Relaxed structures: F-43m AlAs(110) on P31c Si3N4(10-10)

2 cells of AlAs(110) on 1 of Si3N4(10-10), with [001] along [0001]; the film is strained by −0.9% and −3.4% in the plane and +1.1% along its normal. The learned potential PET-MAD placed the film on the substrate, for up to three pairs of terminations. DFT then relaxed up to 6 Å on each side of the interface, with the rest of the substrate held and the rest of the film rigid, and the same atoms of each slab alone.

The strained slab of F-43m AlAs(110) alone (18 Al and 18 As atoms), relaxed in r2SCAN+rVV10:
36
Lattice="5.6136 0 0 0 7.7442 0 0 0 30.24" pbc="T T F"
As 2.118 0.193 6.766
As 2.118 4.065 6.766
Al 0.918 2.129 7.475
Al 0.918 6.001 7.475
Al 3.274 0.193 8.938
Al 3.273 4.065 8.938
As 4.729 2.129 9.067
As 4.729 6.001 9.067
As 1.959 0.193 11.038
As 1.959 4.065 11.038
Al 0.502 2.129 11.09
Al 0.502 6.001 11.09
Al 3.295 0.191 13.092
As 4.736 2.128 13.092
Al 3.295 4.064 13.092
As 4.736 6 13.092
As 1.929 0.192 15.118
Al 0.488 2.127 15.118
As 1.929 4.064 15.118
Al 0.488 6 15.118
Al 3.295 0.191 17.144
As 4.736 2.128 17.144
Al 3.295 4.064 17.144
As 4.736 6 17.144
Al 0.508 2.129 19.142
Al 0.508 6.001 19.142
As 1.961 0.193 19.192
As 1.961 4.065 19.192
As 4.734 2.125 21.158
As 4.734 5.997 21.158
Al 3.28 0.189 21.294
Al 3.28 4.061 21.294
Al 0.937 2.128 22.74
Al 0.937 6 22.74
As 2.122 0.19 23.455
As 2.122 4.062 23.455

The interface (18 Al, 18 As, 48 N and 36 Si atoms), relaxed in r2SCAN+rVV10:
120
Lattice="5.6136 0 0 0 7.7442 0 0 0 51.2" pbc="T T F"
N 0.843 6.242 6.685
N 1.518 1.291 6.868
N 2.784 3.973 7.266
Si 0.678 0.008 7.376
Si 1.839 5.329 7.568
Si 1.753 2.566 7.877
Si 4.159 3.574 8.535
N 0.137 2.799 8.773
N 5.445 0 8.918
N 3.015 2.407 9.075
N 1.544 5.553 9.241
N 4.273 5.07 9.44
Si 5.596 6.179 9.695
Si 5.58 1.431 9.963
Si 2.796 5.232 10.358
Si 2.785 2.238 10.725
N 1.443 1.181 10.937
N 4.348 1.651 11.224
N 2.494 3.848 11.329
N 0.181 6.541 11.383
N 2.994 6.516 11.478
Si 1.587 7.454 11.839
Si 4.447 6.429 12.425
Si 4.447 1.629 12.968
Si 2.806 4.094 12.997
N 4.337 4.9 13.241
N 1.644 0 13.546
N 4.45 0 13.546
N 3.025 2.452 13.525
N 0.218 2.452 13.567
N 1.53 4.9 13.851
Si 1.64 1.629 14.124
Si 5.612 4.094 14.096
Si 1.64 6.429 14.668
Si 4.447 7.431 15.246
N 0.218 6.5 15.659
N 3.025 6.536 15.68
N 5.298 3.872 15.782
N 1.53 1.687 15.857
N 4.337 1.158 16.162
Si 5.612 2.301 16.433
Si 5.612 5.221 16.817
Si 2.806 1.349 16.982
Si 2.806 6.173 17.366
N 1.53 5.03 17.637
N 4.337 5.559 17.942
N 2.491 0 18.017
N 3.025 2.628 18.14
N 0.218 2.664 18.119
Si 1.64 3.558 18.553
Si 4.447 2.557 19.131
Si 2.806 0.222 19.703
Si 4.447 5.501 19.675
N 4.337 1.028 19.948
N 3.025 6.324 20.232
N 1.644 3.872 20.253
N 4.45 3.872 20.253
N 0.218 6.324 20.274
N 1.53 1.028 20.558
Si 5.612 0.222 20.802
Si 1.64 5.501 20.831
Si 1.661 2.557 21.381
Si 4.469 3.565 21.955
N 0.242 2.641 22.375
N 3.057 2.651 22.396
N 5.328 0.017 22.492
N 1.484 5.51 22.553
N 4.325 5.044 22.864
Si 5.602 6.19 23.146
Si 0.044 1.362 23.534
Si 2.77 5.208 23.656
Si 2.88 2.281 24.093
N 1.567 1.197 24.371
N 4.418 1.667 24.691
N 2.553 3.858 24.73
N 2.931 6.552 24.697
N 0.172 6.604 24.85
Si 1.617 7.485 25.309
Si 4.313 6.487 25.736
Si 4.489 1.416 26.449
Si 3.011 4.033 26.368
N 4.173 5.156 26.742
N 3.857 7.655 26.891
N 3.491 2.586 27.009
As 0.931 0.847 27.594
As 1.419 4.771 28.077
Al 3.439 6.228 28.081
Al 2.507 2.565 28.509
Al 0.096 0.43 29.969
Al 0.103 4.326 30.086
As 4.262 2.367 30.202
As 4.331 6.279 30.281
As 1.455 0.488 32.077
As 1.472 4.313 32.14
Al 2.935 2.389 32.215
Al 2.873 6.284 32.206
Al 0.128 0.463 34.19
As 4.3 2.399 34.19
Al 0.128 4.335 34.19
As 4.3 6.271 34.19
As 1.494 0.463 36.216
Al 2.935 2.399 36.216
As 1.494 4.335 36.216
Al 2.935 6.271 36.216
Al 0.128 0.463 38.242
As 4.3 2.399 38.242
Al 0.128 4.335 38.242
As 4.3 6.271 38.242
Al 2.915 2.4 40.24
Al 2.915 6.272 40.24
As 1.462 0.464 40.29
As 1.462 4.337 40.29
As 4.303 2.396 42.256
As 4.303 6.268 42.256
Al 0.143 0.46 42.392
Al 0.143 4.332 42.392
Al 2.486 2.399 43.839
Al 2.486 6.271 43.839
As 1.301 0.461 44.553
As 1.301 4.333 44.553
